Relaxed crystal structures

ScMgHf (P-3m1), relaxed in r2SCAN:
{"group": "P-3m1", "cell": {"a": 3.238, "c": 15.461}, "sites": [["Hf", "2d", "1/3", "2/3", 0.0805], ["Sc", "2d", "2/3", "1/3", 0.2424], ["Mg", "2d", "1/3", "2/3", 0.415]]}
